Relaxed point defects in W2SSe3 (Cm)

Each is one defect in a periodic cell, named by the atoms that it adds and removes. Nearby atoms may have rearranged, and its site needn't be the most stable one. Unless it was free, the lattice is the bulk crystal's, which may come from another functional.

One interstitial S atom (S11Se30W20, charge -2), loosely relaxed in r2SCAN+rVV10:
61
Lattice="7.5363 -3.2663 -6.5145 5.6592 9.7988 0.0071 9.4414 0 6.5357" pbc="T T T"
W 9.423 -0.023 -6.374
W 12.214 4.905 -6.357
S 11.238 6.582 -4.952
S 11.275 -0.039 -4.816
Se 8.378 1.672 -4.818
Se 8.409 -1.64 -4.736
Se 14.128 4.901 -4.69
Se 11.236 3.296 -4.647
Se 12.332 -1.652 -1.774
Se 9.374 0.052 -1.798
Se 12.238 1.615 -1.786
Se 15.146 3.245 -1.85
Se 12.201 4.932 -1.799
Se 6.52 -1.581 -1.711
Se 18.009 4.856 -1.693
Se 9.347 6.59 -1.676
S 15.094 6.556 -1.658
S 15.147 -0.054 -1.557
Se 6.527 1.673 -1.579
S 9.337 3.272 -1.545
Se 6.574 4.92 -1.469
S 3.743 0.032 -1.387
W 10.383 -1.59 -0.188
W 13.232 3.283 -0.179
W 13.24 0.013 -0.098
W 16.017 1.623 -0.089
W 10.349 1.652 -0.086
W 10.312 4.896 -0.099
W 16.013 4.915 -0.145
W 13.221 6.545 -0.129
W 16.008 -1.633 0.05
W 7.558 -0.011 -0.017
W 18.876 6.542 -0.016
W 1.894 -0.002 0.14
W 7.572 3.256 0.103
W 18.876 3.278 0.094
W 10.354 8.161 0.053
W 4.681 1.605 0.175
W 4.685 4.891 0.226
W 7.578 6.534 0.159
S 15.071 3.293 1.327
S 9.483 -0.02 1.406
Se 12.289 1.675 1.545
Se 12.281 4.889 1.523
Se 15.108 6.566 1.545
Se 12.217 -1.582 1.571
S 9.513 6.481 1.552
Se 12.323 8.103 1.646
Se 15.041 0.056 1.666
Se 9.517 3.253 1.693
Se 17.819 4.945 1.651
Se 3.785 -0.066 1.83
Se 6.67 1.574 1.752
Se 6.648 4.866 1.835
S 14.183 4.867 3.185
Se 7.619 -0.055 4.876
Se 10.484 4.865 4.901
Se 10.424 1.61 4.964
Se 13.22 3.246 5.044
Se 16.029 8.153 5.025
S 13.261 6.511 5.229

One interstitial S atom (S11Se30W20, charge -1, atomic moments summing to 0.8 μB), loosely relaxed in r2SCAN+rVV10:
61
Lattice="7.5363 -3.2663 -6.5145 5.6592 9.7988 0.0071 9.4414 0 6.5357" pbc="T T T"
W 9.435 0.001 -6.423
W 12.224 4.926 -6.349
S 11.29 -0.029 -4.872
S 11.25 6.591 -4.938
Se 8.438 -1.624 -4.77
Se 8.397 1.65 -4.82
Se 14.149 4.921 -4.702
Se 11.252 3.296 -4.649
Se 9.397 0.022 -1.777
Se 12.237 1.597 -1.766
Se 15.138 3.233 -1.826
Se 12.2 4.913 -1.793
Se 12.305 -1.661 -1.736
Se 6.537 -1.593 -1.72
Se 17.996 4.862 -1.671
Se 9.353 6.589 -1.692
Se 6.557 1.663 -1.604
S 15.094 6.535 -1.61
S 15.129 -0.059 -1.549
S 9.343 3.247 -1.545
Se 6.609 4.925 -1.467
S 3.752 0.031 -1.424
W 13.221 3.264 -0.161
W 10.371 -1.609 -0.13
W 13.232 0 -0.072
W 10.349 1.637 -0.067
W 16.024 1.605 -0.08
W 10.296 4.887 -0.105
W 16.014 4.884 -0.112
W 13.196 6.532 -0.118
W 16.01 -1.63 0.047
W 7.563 -0.021 -0.02
W 18.871 6.537 0.014
W 10.359 8.166 0.03
W 1.903 0.007 0.104
W 4.7 1.619 0.117
W 7.576 3.245 0.099
W 18.868 3.28 0.108
W 7.583 6.55 0.142
W 4.705 4.911 0.202
S 15.073 3.246 1.343
S 9.467 -0.019 1.437
Se 12.228 4.874 1.503
S 9.508 6.493 1.536
Se 12.219 -1.591 1.61
Se 12.281 1.661 1.569
Se 15.066 6.507 1.582
Se 12.305 8.108 1.644
Se 15.052 0.044 1.677
Se 6.651 1.574 1.736
Se 9.504 3.251 1.696
Se 17.827 4.934 1.679
Se 3.794 -0.041 1.787
Se 6.655 4.876 1.819
S 14.166 5.013 3.173
Se 7.602 -0.047 4.887
Se 10.415 1.621 4.939
Se 10.473 4.889 4.885
Se 13.243 3.289 4.99
Se 16.02 8.162 5.006
S 13.25 6.554 5.252

One interstitial Se atom (S10Se31W20, charge -2), loosely relaxed in r2SCAN+rVV10:
61
Lattice="7.5363 -3.2663 -6.5145 5.6592 9.7988 0.0071 9.4414 0 6.5357" pbc="T T T"
W 12.187 4.924 -6.437
S 11.245 6.587 -4.992
S 11.206 -0.011 -4.86
Se 8.39 -1.622 -4.774
Se 8.352 1.731 -4.697
Se 11.196 3.32 -4.713
Se 14.073 4.916 -4.728
Se 15.134 3.225 -1.86
Se 9.337 0.004 -1.759
Se 12.164 1.591 -1.844
Se 12.148 4.987 -1.826
Se 12.248 -1.66 -1.746
Se 17.999 4.857 -1.745
Se 9.346 6.585 -1.661
Se 6.523 -1.577 -1.64
S 15.119 -0.036 -1.596
S 15.047 6.587 -1.641
Se 6.557 1.612 -1.522
S 9.322 3.29 -1.509
Se 6.561 4.939 -1.489
S 3.757 0.02 -1.377
W 13.089 3.282 -0.261
W 16.033 4.97 -0.196
W 10.322 -1.623 -0.087
W 13.188 0.028 -0.129
W 16.201 1.547 -0.137
W 10.318 1.61 -0.092
W 13.203 6.515 -0.085
W 18.901 6.527 -0.05
W 15.985 -1.628 0.002
W 18.819 3.198 0.02
W 10.328 4.924 -0.044
W 1.9 -0.023 0.116
W 7.581 -0.007 0.069
W 18.695 0.144 0.14
W 7.529 3.259 0.107
W 7.562 6.548 0.145
W 10.315 8.144 0.086
W 4.724 1.538 0.218
W 4.692 4.936 0.212
S 15.069 3.238 1.032
S 9.493 -0.013 1.493
Se 12.249 1.664 1.503
Se 12.264 4.855 1.537
Se 12.249 -1.601 1.569
Se 15.029 0.06 1.633
Se 17.833 4.922 1.593
S 9.47 6.478 1.587
Se 15.091 6.501 1.595
Se 9.485 3.239 1.69
Se 12.293 8.086 1.692
Se 6.665 1.595 1.82
Se 6.622 4.887 1.827
Se 3.738 -0.082 1.859
Se 14.402 3.279 3.106
Se 10.507 4.888 4.685
Se 7.614 -0.029 4.807
Se 10.431 1.62 4.942
Se 16.029 8.165 4.981
S 13.247 6.485 5.136
Se 13.172 3.229 5.223

One interstitial W atom (S10Se30W21, charge +4, atomic moments summing to 1.9 μB), loosely relaxed in r2SCAN+rVV10:
61
Lattice="7.5363 -3.2663 -6.5145 5.6592 9.7988 0.0071 9.4414 0 6.5357" pbc="T T T"
S 11.31 -0.012 -5.107
S 11.316 6.507 -5.071
Se 8.476 -1.643 -4.892
Se 8.505 1.637 -4.876
Se 11.325 3.236 -4.933
Se 14.118 4.904 -4.904
Se 9.472 6.526 -1.751
Se 6.615 -1.651 -1.706
Se 12.259 -1.604 -1.686
Se 9.464 0.003 -1.726
Se 6.623 1.595 -1.736
Se 12.273 1.639 -1.672
Se 15.073 3.282 -1.671
Se 6.715 4.881 -1.718
Se 12.253 4.9 -1.66
Se 17.88 4.917 -1.7
S 3.784 -0.045 -1.555
S 15.086 0.031 -1.497
S 9.468 3.25 -1.534
S 15.094 6.556 -1.503
W 1.898 0.001 -0.065
W 4.719 1.596 -0.065
W 7.57 3.222 -0.051
W 18.855 3.247 -0.06
W 4.692 4.859 -0.124
W 7.567 6.569 -0.067
W 10.371 -1.599 -0.013
W 16.003 -1.626 -0.014
W 7.565 0.003 -0.041
W 13.23 0.014 0.009
W 10.366 1.642 -0.006
W 16.007 1.641 0.03
W 13.198 3.267 0.011
W 10.312 4.904 -0.017
W 16.019 4.928 -0.003
W 18.879 6.536 -0.031
W 13.215 6.561 -0.01
W 10.359 8.153 -0.03
S 9.425 0.026 1.486
S 9.393 6.549 1.476
Se 6.587 1.631 1.634
S 15.06 3.345 1.562
Se 6.578 4.894 1.571
Se 17.954 4.887 1.639
Se 12.287 -1.632 1.658
Se 3.758 -0.001 1.653
Se 15.095 -0.011 1.719
Se 12.247 1.622 1.686
Se 9.394 3.26 1.687
Se 12.212 4.931 1.669
Se 15.105 6.591 1.712
Se 12.245 8.192 1.654
W 14.132 4.924 3.385
Se 7.54 0.034 4.763
Se 10.332 1.624 4.812
Se 13.138 3.121 4.755
Se 10.306 4.896 4.815
Se 16.056 8.191 4.78
S 13.197 6.537 4.937
W 14.15 8.174 6.439
W 11.302 3.272 6.475

One interstitial W atom (S10Se30W21, charge +2), relaxed in r2SCAN+rVV10:
61
Lattice="7.5363 -3.2663 -6.5145 5.6592 9.7988 0.0071 9.4414 0 6.5357" pbc="T T T"
W 9.402 -0.001 -6.496
S 11.297 -0.031 -4.997
S 11.296 6.52 -5.017
Se 8.46 -1.654 -4.827
Se 8.48 1.647 -4.822
Se 11.302 3.261 -4.826
Se 14.119 4.903 -4.827
Se 6.591 -1.622 -1.692
Se 12.264 -1.615 -1.664
Se 9.448 0.011 -1.703
Se 6.599 1.628 -1.677
Se 12.261 1.621 -1.672
Se 15.097 3.263 -1.686
Se 12.236 4.902 -1.669
Se 17.926 4.895 -1.678
Se 9.442 6.53 -1.699
Se 6.653 4.891 -1.616
S 3.773 -0.026 -1.493
S 15.103 0.017 -1.469
S 9.444 3.26 -1.497
S 15.106 6.559 -1.514
W 10.365 -1.605 0.002
W 16.005 -1.631 0.031
W 1.894 -0.006 0.005
W 7.56 0.006 -0.01
W 13.228 0.013 0.021
W 4.712 1.602 0.012
W 10.368 1.644 0.012
W 7.573 3.229 0.015
W 13.207 3.262 -0.019
W 18.867 3.251 0.003
W 4.692 4.867 0.03
W 10.327 4.906 0.014
W 16.029 4.92 -0.022
W 18.878 6.534 0.002
W 7.571 6.562 0.016
W 13.217 6.563 -0.036
W 10.363 8.153 0.013
W 16.009 1.649 0.053
S 9.431 0.018 1.507
S 9.431 6.538 1.53
S 15.046 3.365 1.551
Se 12.269 -1.626 1.677
Se 3.764 -0.023 1.716
Se 15.083 0.004 1.741
Se 6.601 1.618 1.691
Se 12.264 1.642 1.686
Se 9.431 3.262 1.726
Se 6.611 4.888 1.676
Se 12.276 4.919 1.653
Se 17.917 4.901 1.67
Se 15.084 6.541 1.69
Se 12.271 8.164 1.671
W 14.126 4.954 3.473
Se 7.561 0.009 4.818
Se 10.357 1.622 4.874
Se 13.172 3.189 4.87
Se 10.349 4.885 4.873
Se 16.046 8.168 4.86
S 13.23 6.49 5.023
W 14.145 8.163 6.519

One interstitial W atom (S10Se30W21, charge +3, atomic moments summing to 2.7 μB), relaxed in r2SCAN+rVV10:
61
Lattice="7.5363 -3.2663 -6.5145 5.6592 9.7988 0.0071 9.4414 0 6.5357" pbc="T T T"
S 11.315 -0.002 -5.079
S 11.308 6.51 -5.058
Se 8.47 -1.638 -4.873
Se 8.489 1.643 -4.864
Se 11.322 3.233 -4.911
Se 14.12 4.908 -4.877
Se 6.596 -1.634 -1.719
Se 12.266 -1.611 -1.699
Se 9.455 0.009 -1.738
Se 6.613 1.607 -1.721
Se 12.262 1.629 -1.694
Se 15.083 3.269 -1.702
Se 6.733 4.882 -1.723
Se 12.234 4.901 -1.687
Se 17.905 4.903 -1.709
Se 9.451 6.539 -1.738
S 3.78 -0.027 -1.536
S 15.095 0.022 -1.503
S 9.445 3.255 -1.534
S 15.1 6.558 -1.534
W 4.697 4.861 -0.094
W 10.372 -1.597 -0.032
W 16.002 -1.628 -0.006
W 1.9 0.005 -0.041
W 7.565 -0.001 -0.043
W 13.228 0.013 -0.008
W 4.725 1.604 -0.033
W 10.361 1.645 -0.018
W 16.006 1.641 0.022
W 7.561 3.221 -0.028
W 18.854 3.241 -0.044
W 13.2 3.265 -0.028
W 10.305 4.906 -0.022
W 16.022 4.923 -0.036
W 18.881 6.532 -0.036
W 7.56 6.572 -0.042
W 13.214 6.562 -0.049
W 10.358 8.159 -0.021
S 9.432 0.02 1.476
S 15.052 3.353 1.526
S 9.401 6.547 1.487
Se 12.278 -1.629 1.644
Se 6.575 4.893 1.595
Se 12.235 4.929 1.624
Se 17.938 4.891 1.631
Se 12.257 8.177 1.645
Se 3.764 -0.003 1.675
Se 15.085 -0.004 1.714
Se 6.6 1.62 1.653
Se 12.252 1.632 1.661
Se 9.403 3.26 1.689
Se 15.094 6.57 1.664
W 14.125 4.929 3.382
Se 7.556 0.021 4.776
Se 10.344 1.628 4.834
Se 13.131 3.104 4.758
Se 10.323 4.888 4.823
Se 16.058 8.191 4.803
S 13.201 6.537 4.954
W 11.307 3.277 6.501
W 14.16 8.171 6.466

One interstitial W atom (S10Se30W21, charge +1, atomic moments summing to 0.9 μB), loosely relaxed in r2SCAN+rVV10:
61
Lattice="7.5363 -3.2663 -6.5145 5.6592 9.7988 0.0071 9.4414 0 6.5357" pbc="T T T"
W 9.408 0.004 -6.487
S 11.31 -0.012 -5.001
S 11.292 6.521 -5.006
Se 8.462 -1.648 -4.817
Se 8.473 1.649 -4.815
Se 11.308 3.247 -4.827
Se 14.123 4.906 -4.81
Se 6.58 -1.612 -1.698
Se 12.266 -1.619 -1.664
Se 9.443 0.013 -1.701
Se 6.596 1.633 -1.672
Se 12.252 1.612 -1.679
Se 15.101 3.255 -1.702
Se 12.227 4.9 -1.682
Se 17.94 4.889 -1.681
Se 9.435 6.536 -1.688
Se 6.685 4.891 -1.647
S 3.771 -0.016 -1.482
S 15.104 0.015 -1.465
S 9.435 3.26 -1.492
S 15.108 6.558 -1.528
W 13.214 6.565 -0.057
W 10.363 -1.61 0.001
W 16.004 -1.631 0.04
W 1.896 -0.003 0.017
W 7.557 0.002 -0.008
W 13.225 0.013 0.02
W 4.721 1.608 0.027
W 10.366 1.644 0.014
W 7.564 3.224 0.029
W 18.865 3.246 0.013
W 13.209 3.258 -0.038
W 4.696 4.87 0.007
W 10.327 4.906 0.017
W 16.03 4.916 -0.038
W 18.879 6.531 0.004
W 7.567 6.562 0.029
W 10.363 8.158 0.022
W 16.008 1.652 0.053
S 9.432 0.013 1.507
S 15.038 3.375 1.538
S 9.435 6.536 1.537
Se 12.3 4.92 1.636
Se 12.263 -1.626 1.677
Se 3.767 -0.02 1.728
Se 15.079 0.01 1.743
Se 6.608 1.611 1.703
Se 12.267 1.649 1.682
Se 9.434 3.264 1.732
Se 6.594 4.887 1.676
Se 17.909 4.901 1.669
Se 15.071 6.523 1.67
Se 12.277 8.154 1.67
W 14.12 4.971 3.477
Se 7.567 0.005 4.828
Se 13.156 3.157 4.827
Se 10.359 1.625 4.887
Se 10.358 4.883 4.876
Se 16.047 8.168 4.872
S 13.226 6.5 5.023
W 14.153 8.164 6.535

S in place of one W atom (S11Se30W19, charge +2), relaxed in r2SCAN+rVV10:
60
Lattice="7.5363 -3.2663 -6.5145 5.6592 9.7988 0.0071 9.4414 0 6.5357" pbc="T T T"
S 11.303 0.128 -5.037
S 11.319 6.545 -5.016
Se 8.465 -1.63 -4.838
Se 8.455 1.662 -4.837
Se 11.278 3.32 -4.808
Se 14.113 4.871 -4.841
Se 12.288 -1.626 -1.673
Se 9.496 -0.001 -1.707
Se 12.295 1.64 -1.657
Se 15.094 3.28 -1.687
Se 6.594 4.862 -1.675
Se 17.904 4.913 -1.66
Se 9.441 6.474 -1.71
Se 6.606 -1.588 -1.583
Se 6.706 1.674 -1.589
Se 12.294 4.927 -1.638
S 3.77 -0.147 -1.502
S 15.1 0.01 -1.498
S 9.563 3.271 -1.516
S 15.1 6.537 -1.49
W 7.71 3.244 -0.059
W 10.401 -1.652 0.011
W 16.017 -1.62 0.007
W 1.846 -0.037 -0.006
W 13.244 0.004 0.014
W 18.82 0.045 0
S 3.878 1.639 -0.009
W 10.409 1.628 0.023
W 16.008 1.647 0.02
W 13.238 3.277 0.023
W 18.868 3.277 0.005
W 10.383 4.9 0.031
W 16.015 4.913 0.022
W 4.638 5.013 -0.042
W 7.561 6.512 -0.013
W 18.899 6.543 0.002
W 13.252 6.554 0.042
W 10.308 8.052 0.044
W 7.722 0.017 0.082
S 15.101 3.278 1.533
S 9.564 -0.03 1.556
Se 6.714 1.579 1.624
Se 6.58 4.837 1.599
S 9.391 6.461 1.556
Se 12.302 -1.638 1.684
Se 3.732 -0.113 1.724
Se 15.1 0.005 1.726
Se 12.302 1.63 1.698
Se 9.471 3.242 1.747
Se 12.287 4.915 1.705
Se 17.925 4.909 1.679
Se 15.118 6.537 1.742
Se 12.259 8.19 1.695
Se 7.568 0.024 4.803
Se 10.372 1.632 4.837
Se 13.189 3.379 4.8
Se 10.341 4.924 4.843
Se 16.031 8.146 4.845
S 13.174 6.604 4.979
W 14.132 8.179 6.518

S in place of one W atom (S11Se30W19, charge +4), loosely relaxed in r2SCAN+rVV10:
60
Lattice="7.5363 -3.2663 -6.5145 5.6592 9.7988 0.0071 9.4414 0 6.5357" pbc="T T T"
W 9.414 0.005 -6.492
W 12.238 4.897 -6.488
S 11.267 0.03 -4.963
S 11.316 6.525 -4.988
Se 8.465 -1.634 -4.817
Se 8.462 1.647 -4.821
Se 11.294 3.276 -4.778
Se 14.127 4.905 -4.799
Se 9.635 -0.003 -1.82
Se 6.484 1.809 -1.777
Se 12.146 8.004 -1.774
Se 12.324 -1.637 -1.668
Se 12.308 1.635 -1.655
Se 15.114 3.28 -1.663
Se 6.576 4.929 -1.651
Se 9.406 6.492 -1.68
Se 12.234 4.875 -1.647
Se 17.925 4.893 -1.631
S 15.104 -0.003 -1.472
S 3.777 -0.001 -1.446
S 9.421 3.243 -1.426
S 15.089 6.55 -1.437
S 7.554 0.003 -0.914
W 10.456 -1.636 0.039
W 16.017 -1.635 0.036
W 1.922 0.004 0.04
W 13.235 0.002 0.036
W 16.011 1.639 0.037
W 13.234 3.275 0.031
W 18.876 3.27 0.048
W 4.689 4.902 0.04
W 16.009 4.929 0.044
W 7.548 6.534 0.041
W 18.9 6.522 0.03
W 10.45 1.631 0.053
W 4.63 1.698 0.05
W 7.522 3.333 0.063
W 10.344 4.884 0.056
W 13.19 6.472 0.054
W 10.289 8.104 0.059
S 9.461 -0.011 1.403
S 15.098 3.281 1.542
Se 6.603 1.583 1.563
S 9.398 6.496 1.573
Se 12.262 8.195 1.582
Se 12.315 -1.643 1.722
Se 15.101 0 1.74
Se 12.314 1.634 1.729
Se 6.572 4.925 1.738
Se 12.247 4.87 1.735
Se 17.922 4.903 1.714
Se 15.079 6.567 1.748
Se 3.78 -0.003 1.752
Se 9.416 3.228 1.754
Se 7.578 -0.012 4.837
Se 13.182 3.301 4.844
Se 10.383 1.622 4.89
Se 10.372 4.907 4.883
Se 16.046 8.18 4.905
S 13.213 6.534 5.061

S in place of one W atom (S11Se30W19, charge -4), loosely relaxed in r2SCAN+rVV10:
60
Lattice="7.5363 -3.2663 -6.5145 5.6592 9.7988 0.0071 9.4414 0 6.5357" pbc="T T T"
S 11.237 0.073 -5.026
S 11.286 6.549 -5.005
Se 8.467 -1.645 -4.852
Se 8.447 1.659 -4.879
Se 11.245 3.309 -4.784
Se 14.101 4.876 -4.836
Se 6.776 1.67 -2.073
Se 12.256 -1.625 -1.677
Se 9.466 -0.035 -1.688
Se 12.249 1.639 -1.669
Se 15.068 3.28 -1.709
Se 12.242 4.919 -1.683
Se 17.882 4.924 -1.67
Se 9.387 6.487 -1.716
Se 6.575 -1.551 -1.577
Se 6.551 4.806 -1.586
S 3.719 -0.076 -1.487
S 15.082 0.017 -1.489
S 9.462 3.272 -1.494
S 15.057 6.535 -1.493
W 10.389 -1.688 0.017
W 16.004 -1.629 0.009
W 1.846 -0.021 -0.008
W 13.209 0.006 0.008
W 18.83 0.001 0.009
W 7.602 0.236 0.018
S 5.678 1.633 -0.018
W 10.372 1.628 0.016
W 15.98 1.669 0.012
W 7.603 3.037 0.009
W 13.203 3.288 0.003
W 18.852 3.306 0.009
W 10.367 4.928 0.014
W 15.977 4.91 0.008
W 21.629 4.894 0.035
W 4.548 4.96 -0.007
W 7.548 6.519 0.009
W 13.205 6.5 0.015
W 18.86 6.558 0.013
W 10.229 8.105 0.017
S 9.461 -0.033 1.519
S 15.064 3.284 1.524
S 9.382 6.483 1.547
Se 6.544 4.799 1.597
Se 12.23 8.246 1.61
Se 12.267 -1.618 1.701
Se 3.73 -0.047 1.685
Se 15.075 0.005 1.712
Se 12.262 1.641 1.688
Se 9.461 3.28 1.727
Se 12.247 4.909 1.708
Se 17.879 4.918 1.685
Se 15.053 6.528 1.727
Se 6.843 1.636 2.116
Se 7.543 -0.004 4.836
Se 10.374 1.622 4.853
Se 13.181 3.303 4.853
Se 10.348 4.917 4.863
Se 15.995 8.129 4.872
S 13.16 6.586 4.995

S in place of one W atom (S11Se30W19, charge +1, atomic moments summing to 0.8 μB), relaxed in r2SCAN+rVV10:
60
Lattice="7.5363 -3.2663 -6.5145 5.6592 9.7988 0.0071 9.4414 0 6.5357" pbc="T T T"
S 11.297 0.127 -5.031
S 11.318 6.554 -5.01
Se 8.475 -1.629 -4.846
Se 8.457 1.668 -4.833
Se 11.28 3.323 -4.806
Se 14.113 4.87 -4.834
Se 12.291 -1.622 -1.672
Se 9.5 -0.006 -1.703
Se 12.296 1.638 -1.659
Se 15.099 3.281 -1.689
Se 6.599 4.858 -1.664
Se 17.91 4.919 -1.66
Se 9.436 6.467 -1.706
Se 6.612 -1.602 -1.609
Se 6.683 1.651 -1.593
Se 12.292 4.917 -1.647
S 3.767 -0.148 -1.504
S 15.106 0.012 -1.498
S 9.533 3.258 -1.509
S 15.106 6.54 -1.49
W 10.404 -1.642 0.01
W 16.018 -1.617 0.009
W 1.856 -0.058 -0.005
W 7.686 0.015 0.05
W 13.249 0.007 0.014
W 18.832 0.064 0.001
S 3.854 1.632 -0.012
W 10.411 1.626 0.02
W 16.014 1.65 0.02
W 7.675 3.237 -0.028
W 13.242 3.277 0.019
W 18.867 3.285 0.009
W 10.388 4.885 0.023
W 16.019 4.915 0.019
W 21.667 4.922 0.012
W 4.653 5.002 -0.024
W 7.554 6.508 -0.006
W 13.247 6.549 0.031
W 18.9 6.548 0.006
W 10.324 8.058 0.031
S 9.538 -0.022 1.542
S 15.103 3.281 1.532
S 9.404 6.459 1.541
Se 6.701 1.595 1.638
Se 6.587 4.844 1.624
Se 12.3 -1.63 1.685
Se 3.743 -0.123 1.716
Se 15.105 0.009 1.727
Se 12.303 1.633 1.695
Se 9.479 3.246 1.737
Se 12.289 4.914 1.699
Se 17.924 4.916 1.682
Se 15.114 6.542 1.733
Se 12.268 8.187 1.682
Se 7.57 0.026 4.806
Se 10.38 1.63 4.845
Se 13.198 3.386 4.808
Se 10.347 4.932 4.842
Se 16.025 8.138 4.848
S 13.184 6.601 4.995

S in place of one W atom (S11Se30W19, charge +3, atomic moments summing to 0.8 μB), loosely relaxed in r2SCAN+rVV10:
60
Lattice="7.5363 -3.2663 -6.5145 5.6592 9.7988 0.0071 9.4414 0 6.5357" pbc="T T T"
W 9.414 0.01 -6.499
W 12.235 4.898 -6.493
S 11.267 0.03 -4.971
S 11.32 6.528 -4.993
Se 8.468 -1.627 -4.821
Se 8.466 1.652 -4.827
Se 11.294 3.281 -4.781
Se 14.127 4.908 -4.808
Se 9.621 -0.004 -1.801
Se 6.493 1.791 -1.767
Se 12.328 -1.636 -1.673
Se 12.306 1.631 -1.655
Se 15.112 3.287 -1.667
Se 9.41 6.493 -1.683
Se 12.148 8.013 -1.747
Se 6.578 4.925 -1.648
Se 12.235 4.874 -1.644
Se 17.918 4.9 -1.634
S 3.771 -0.006 -1.457
S 15.108 0.001 -1.477
S 9.427 3.253 -1.438
S 15.075 6.565 -1.421
S 7.551 0.009 -0.841
W 10.47 -1.619 0.045
W 16.022 -1.632 0.031
W 1.913 0.012 0.033
W 13.242 -0.003 0.032
W 10.437 1.647 0.048
W 16.014 1.645 0.032
W 4.639 1.691 0.039
W 13.236 3.269 0.03
W 18.878 3.278 0.041
W 4.682 4.908 0.035
W 16.011 4.929 0.046
W 7.556 6.535 0.037
W 18.902 6.525 0.026
W 7.535 3.317 0.057
W 10.344 4.884 0.056
W 13.175 6.46 0.073
W 10.271 8.115 0.057
S 9.478 -0.019 1.41
Se 6.6 1.564 1.545
S 15.1 3.282 1.542
S 9.399 6.498 1.576
Se 12.232 8.132 1.635
Se 12.331 -1.644 1.723
Se 3.772 -0.003 1.747
Se 15.108 0.004 1.736
Se 12.312 1.627 1.722
Se 6.574 4.921 1.725
Se 12.243 4.851 1.738
Se 17.923 4.907 1.712
Se 15.078 6.572 1.749
Se 9.417 3.23 1.755
Se 7.58 -0.008 4.832
Se 13.184 3.301 4.841
Se 10.383 1.629 4.881
Se 10.373 4.914 4.878
Se 16.047 8.18 4.901
S 13.212 6.537 5.052

S in place of one W atom (S11Se30W19, charge -3, atomic moments summing to 0.8 μB), loosely relaxed in r2SCAN+rVV10:
60
Lattice="7.5363 -3.2663 -6.5145 5.6592 9.7988 0.0071 9.4414 0 6.5357" pbc="T T T"
S 11.231 0.072 -5.022
S 11.285 6.55 -5.005
Se 8.466 -1.649 -4.851
Se 8.445 1.66 -4.88
Se 11.236 3.314 -4.781
Se 14.095 4.864 -4.839
Se 6.837 1.655 -2.025
Se 12.262 -1.622 -1.676
Se 9.478 -0.02 -1.69
Se 12.266 1.644 -1.675
Se 15.072 3.288 -1.708
Se 12.246 4.929 -1.671
Se 17.88 4.926 -1.67
Se 9.373 6.47 -1.714
Se 6.543 -1.557 -1.593
Se 6.525 4.801 -1.593
S 3.71 -0.085 -1.485
S 15.088 0.016 -1.491
S 9.472 3.264 -1.487
S 15.057 6.55 -1.5
W 10.381 -1.666 0.01
W 16.005 -1.629 0.009
W 1.845 -0.029 -0.005
W 13.216 0.014 0.007
W 18.827 0 0.009
W 7.605 0.184 0.013
S 5.67 1.633 -0.008
W 10.395 1.632 0.014
W 15.983 1.672 0.009
W 7.606 3.081 0.015
W 13.209 3.29 0.003
W 18.846 3.306 0.009
W 10.361 4.914 0.015
W 15.977 4.924 0.005
W 21.623 4.893 0.035
W 4.54 4.957 0.001
W 7.531 6.488 0.011
W 13.203 6.536 0.012
W 18.861 6.554 0.011
W 10.214 8.096 0.015
S 9.476 -0.019 1.51
S 15.069 3.293 1.52
S 9.37 6.47 1.547
Se 6.519 4.797 1.616
Se 12.201 8.242 1.617
Se 12.268 -1.615 1.692
Se 3.724 -0.052 1.682
Se 15.08 0.009 1.711
Se 12.279 1.645 1.692
Se 9.474 3.27 1.723
Se 12.255 4.924 1.696
Se 17.875 4.922 1.682
Se 15.054 6.546 1.725
Se 6.902 1.631 2.081
Se 7.544 -0.004 4.834
Se 10.375 1.615 4.855
Se 13.174 3.298 4.86
Se 10.347 4.916 4.859
Se 15.991 8.116 4.879
S 13.154 6.583 4.998

S in place of one W atom (S11Se30W19, charge -5, atomic moments summing to 0.8 μB), loosely relaxed in r2SCAN+rVV10:
60
Lattice="7.5363 -3.2663 -6.5145 5.6592 9.7988 0.0071 9.4414 0 6.5357" pbc="T T T"
S 11.271 0.084 -4.968
S 11.347 6.567 -5.041
Se 8.518 -1.591 -4.841
Se 8.491 1.68 -4.845
Se 11.308 3.323 -4.812
Se 14.144 4.962 -4.844
Se 6.517 -1.801 -2.064
Se 12.318 -1.613 -1.702
Se 12.279 1.621 -1.674
Se 15.122 3.296 -1.705
Se 6.586 4.916 -1.674
Se 17.91 4.952 -1.656
Se 9.405 6.501 -1.686
Se 9.49 -0.016 -1.644
Se 6.565 1.671 -1.621
Se 12.262 4.853 -1.635
S 15.131 0.03 -1.509
S 9.423 3.234 -1.485
S 3.862 -0.034 -1.428
S 15.025 6.585 -1.385
W 10.51 -1.587 0.028
W 16.07 -1.584 0.004
S 7.043 -0.821 0.02
W 1.89 0.042 -0.022
W 13.265 -0.003 0.005
W 10.406 1.644 0.027
W 16.035 1.671 0.011
W 4.65 1.789 0.003
W 13.284 3.201 0.009
W 7.552 3.309 0.015
W 18.888 3.333 0.016
W 4.674 4.939 0.004
W 10.331 4.858 0.024
W 16.041 4.891 0.033
W 7.496 6.567 -0.003
W 12.998 6.618 0.032
W 18.913 6.576 0.005
W 10.523 8.016 0.019
S 9.54 -0.013 1.516
S 15.121 3.283 1.54
S 9.381 6.514 1.512
Se 3.835 -0.024 1.636
Se 6.539 1.687 1.649
Se 12.352 -1.621 1.726
Se 15.136 0.03 1.719
Se 12.302 1.617 1.703
Se 9.407 3.238 1.726
Se 12.271 4.834 1.677
Se 6.579 4.929 1.683
Se 17.929 4.948 1.706
Se 15.024 6.586 1.666
Se 12.123 7.939 2.125
Se 7.595 0.043 4.805
Se 10.417 1.674 4.822
Se 13.203 3.339 4.79
Se 16.06 8.208 4.84
Se 10.396 4.957 4.854
S 13.219 6.574 5.023
W 11.359 3.318 6.518
W 14.165 8.2 6.516
